Relaxed surfaces of Ta4N5 (I4/m)

Miller indices refer to the conventional cell with roughly a = 6.8 Å, c = 4.3 Å. A slab's termination, or an adsorbate's site, needn't be the most stable one. Unless it was free, the lattice is the bulk crystal's, which may come from another functional.

A (310) slab (20 N and 16 Ta atoms), relaxed in r2SCAN:
36
Lattice="4.2672 0 0 2.1336 10.8497 0 0 0 21.6051" pbc="T T F"
N 4.267 0.025 7.351
N 4.267 8.625 7.42
N 2.134 2.081 7.453
N 4.267 4.284 7.459
N 2.134 6.647 7.518
Ta 4.267 2.302 7.646
Ta 4.267 6.264 7.629
Ta 2.134 8.789 7.712
Ta 4.267 10.799 7.755
Ta 2.134 2.124 9.603
Ta 4.267 4.414 9.571
N 2.134 0.059 9.748
N 4.267 2.227 9.723
Ta 2.134 6.395 9.716
N 4.267 6.62 9.713
N 2.134 8.635 9.737
Ta 4.267 8.794 9.652
N 2.134 4.273 9.779
N 2.134 2.237 11.826
Ta 2.134 0.115 11.889
N 4.267 4.283 11.882
N 2.134 6.451 11.857
N 4.267 8.725 11.868
N 2.134 10.739 11.892
Ta 4.267 2.096 12.034
Ta 2.134 4.386 12.002
Ta 2.134 8.566 11.953
Ta 2.134 6.56 13.85
Ta 4.267 8.571 13.894
Ta 4.267 0.245 13.976
Ta 4.267 4.207 13.959
N 4.267 2.226 14.146
N 4.267 10.713 14.087
N 2.134 4.429 14.152
N 2.134 8.735 14.185
N 4.267 6.485 14.254

A (310) slab with H added as an adsorbate (1 H, 40 N and 32 Ta atoms), relaxed in r2SCAN with the first 36 atoms held:
73
Lattice="8.5343 0 0 2.1336 10.8497 0 0 0 21.6051" pbc="T T F"
N 4.267 0.025 6.101
N 8.534 0.025 6.101
N 2.134 2.081 6.203
N 6.401 2.081 6.203
N 4.267 4.284 6.209
N 8.534 4.284 6.209
N 4.267 8.625 6.17
N 8.534 8.625 6.17
N 2.134 6.647 6.268
N 6.401 6.647 6.268
Ta 4.267 2.302 6.396
Ta 8.534 2.302 6.396
Ta 4.267 6.264 6.379
Ta 8.534 6.264 6.379
Ta 2.134 8.789 6.462
Ta 6.401 8.789 6.462
Ta 4.267 10.799 6.505
Ta 8.534 10.799 6.505
Ta 4.267 4.414 8.321
Ta 8.534 4.414 8.321
Ta 2.134 2.124 8.353
Ta 6.401 2.124 8.353
Ta 4.267 8.794 8.402
Ta 8.534 8.794 8.402
N 2.134 0.059 8.498
N 6.401 0.059 8.498
N 4.267 2.227 8.473
N 8.534 2.227 8.473
N 2.134 4.273 8.529
N 6.401 4.273 8.529
Ta 2.134 6.395 8.466
Ta 6.401 6.395 8.466
N 4.267 6.62 8.463
N 8.534 6.62 8.463
N 2.134 8.635 8.487
N 6.401 8.635 8.487
Ta 2.112 0.128 10.644
Ta 6.421 0.116 10.634
N 2.128 2.245 10.597
N 6.403 2.239 10.587
N 4.271 4.278 10.63
N 8.534 4.279 10.633
N 2.143 6.461 10.604
N 6.396 6.452 10.602
N 4.272 8.741 10.62
N 8.534 8.73 10.614
N 2.132 10.725 10.572
Ta 8.533 2.06 10.745
Ta 2.147 4.378 10.749
Ta 6.392 4.382 10.746
Ta 2.134 8.579 10.693
Ta 6.404 8.565 10.696
N 6.405 10.732 10.671
Ta 4.266 2.091 10.794
Ta 2.146 6.569 12.589
Ta 6.387 6.557 12.589
Ta 4.276 8.574 12.641
Ta 8.53 8.575 12.635
Ta 0.04 0.119 12.681
Ta 4.256 0.229 12.736
Ta 4.262 4.189 12.713
Ta 8.564 4.387 12.686
N 8.527 10.696 12.826
N 4.282 2.212 12.911
N 8.41 2.242 12.94
N 2.148 4.423 12.911
N 6.397 4.43 12.894
N 6.397 8.732 12.948
N 4.282 10.722 12.863
N 4.275 6.5 13.003
N 8.537 6.481 13
N 2.143 8.746 12.958
H 7.421 2.243 13.232

A (310) slab with H added as an adsorbate (1 H, 40 N and 32 Ta atoms), relaxed in r2SCAN with the first 36 atoms held:
73
Lattice="8.5343 0 0 2.1336 10.8497 0 0 0 21.6051" pbc="T T F"
N 4.267 0.025 6.101
N 8.534 0.025 6.101
N 2.134 2.081 6.203
N 6.401 2.081 6.203
N 4.267 4.284 6.209
N 8.534 4.284 6.209
N 4.267 8.625 6.17
N 8.534 8.625 6.17
N 2.134 6.647 6.268
N 6.401 6.647 6.268
Ta 4.267 2.302 6.396
Ta 8.534 2.302 6.396
Ta 4.267 6.264 6.379
Ta 8.534 6.264 6.379
Ta 2.134 8.789 6.462
Ta 6.401 8.789 6.462
Ta 4.267 10.799 6.505
Ta 8.534 10.799 6.505
Ta 4.267 4.414 8.321
Ta 8.534 4.414 8.321
Ta 2.134 2.124 8.353
Ta 6.401 2.124 8.353
Ta 4.267 8.794 8.402
Ta 8.534 8.794 8.402
N 2.134 0.059 8.498
N 6.401 0.059 8.498
N 4.267 2.227 8.473
N 8.534 2.227 8.473
N 2.134 4.273 8.529
N 6.401 4.273 8.529
Ta 2.134 6.395 8.466
Ta 6.401 6.395 8.466
N 4.267 6.62 8.463
N 8.534 6.62 8.463
N 2.134 8.635 8.487
N 6.401 8.635 8.487
Ta 2.179 0.1 10.625
Ta 6.354 0.099 10.625
N 2.138 2.225 10.582
N 6.397 2.226 10.58
N 4.267 4.278 10.619
N 8.536 4.278 10.635
N 2.138 6.441 10.61
N 6.398 6.455 10.61
N 4.27 8.721 10.619
N 8.533 8.718 10.618
N 6.4 10.748 10.643
Ta 2.133 8.56 10.71
Ta 6.402 8.564 10.696
N 2.133 10.733 10.687
Ta 4.27 2.097 10.815
Ta 8.532 2.095 10.785
Ta 2.145 4.376 10.755
Ta 6.39 4.391 10.751
Ta 6.397 6.539 12.603
Ta 2.139 6.556 12.603
Ta 4.262 8.57 12.647
Ta 8.542 8.567 12.647
Ta 8.538 0.238 12.735
Ta 4.276 4.196 12.716
Ta 8.527 4.197 12.712
N 4.253 10.701 12.802
N 8.554 10.696 12.802
Ta 4.269 0.27 12.905
N 4.268 2.233 12.937
N 8.535 2.214 12.893
N 2.127 4.421 12.886
N 6.408 4.411 12.911
N 2.134 8.728 12.946
N 6.403 8.702 12.882
N 4.271 6.483 12.994
N 8.531 6.477 12.993
H 4.263 0.162 14.711
